Relaxed structures: Si0.4375Ge0.5625/Si0.125Ge0.875 on Si0.25Ge0.75(001)

Each layer is strained to the substrate's lattice, and an alloy is one quasirandom cell.

A superlattice of the two layers (Ge68Si28), relaxed in r2SCAN:
96
Lattice="7.9139 0 0 0 7.9139 0 0 0 33.4459" pbc="T T T"
Ge 3.981 0.021 0.7
Ge 3.948 3.936 0.666
Ge 0.007 3.959 0.68
Si 7.89 7.91 0.71
Ge 1.974 3.974 2.11
Ge 5.939 3.975 2.093
Ge 1.951 7.896 2.081
Si 5.961 7.897 2.069
Si 5.962 5.972 3.436
Ge 5.945 1.94 3.477
Ge 1.97 1.969 3.515
Si 1.953 5.944 3.472
Si 3.967 1.965 4.848
Ge 3.967 5.95 4.793
Si 7.905 5.969 4.801
Si 7.904 1.947 4.874
Ge 3.958 0.017 6.235
Ge 3.988 3.942 6.204
Ge 7.882 3.976 6.171
Si 7.912 7.897 6.199
Ge 1.965 3.98 7.59
Si 5.949 3.979 7.587
Si 1.944 7.891 7.563
Si 5.969 7.89 7.561
Ge 5.975 1.97 8.929
Si 5.944 5.943 8.9
Si 1.968 5.973 8.93
Ge 1.939 1.939 8.963
Ge 3.968 1.966 10.335
Ge 3.966 5.95 10.27
Ge 7.903 5.969 10.299
Si 7.902 1.945 10.358
Si 7.882 0.012 11.71
Ge 7.91 3.942 11.685
Ge 3.96 3.978 11.717
Ge 3.991 7.894 11.745
Ge 1.962 3.984 13.122
Ge 5.952 3.984 13.135
Ge 1.94 7.888 13.09
Si 5.974 7.889 13.103
Ge 5.947 1.937 14.503
Ge 1.97 1.968 14.513
Si 1.936 5.947 14.493
Si 5.982 5.976 14.485
Ge 3.957 5.955 15.804
Si 0.002 1.945 15.889
Si 3.958 1.962 15.856
Si 0.003 5.972 15.863
Si 0.028 0.001 17.241
Ge 3.929 0.017 17.249
Ge 3.963 3.941 17.201
Ge 7.909 3.958 17.206
Si 1.954 0.004 18.62
Ge 5.962 0.004 18.618
Ge 1.982 3.954 18.623
Ge 5.933 3.954 18.635
Ge 1.999 1.95 20.032
Ge 5.94 5.94 20.041
Ge 1.973 5.963 20.012
Ge 5.915 1.974 20.059
Si 3.951 1.972 21.438
Ge 3.95 5.943 21.442
Ge 0.006 1.977 21.45
Ge 0.006 5.938 21.46
Ge 3.956 0.029 22.842
Ge 3.953 3.929 22.837
Ge 0.001 0.008 22.878
Ge 0.005 3.95 22.874
Ge 1.989 0.01 24.282
Ge 5.925 0.01 24.282
Ge 1.985 3.947 24.287
Ge 5.93 3.947 24.287
Ge 2.004 1.976 25.722
Ge 5.911 1.971 25.729
Ge 1.98 5.938 25.692
Ge 5.935 5.942 25.699
Ge 0.006 1.948 27.131
Si 3.953 1.976 27.112
Ge 3.953 5.937 27.112
Ge 0.006 5.965 27.134
Si 0.026 0.007 28.539
Ge 3.929 0.029 28.509
Ge 0.002 3.949 28.525
Ge 3.953 3.927 28.502
Si 1.962 0.011 29.896
Ge 5.953 0.012 29.895
Ge 1.982 3.944 29.941
Ge 5.93 3.945 29.932
Ge 1.999 1.933 31.34
Ge 5.936 5.947 31.315
Ge 1.974 5.978 31.297
Ge 5.913 1.966 31.358
Si 3.954 1.962 32.74
Ge 0 5.972 32.74
Ge 3.952 5.951 32.722
Ge 0.001 1.94 32.758
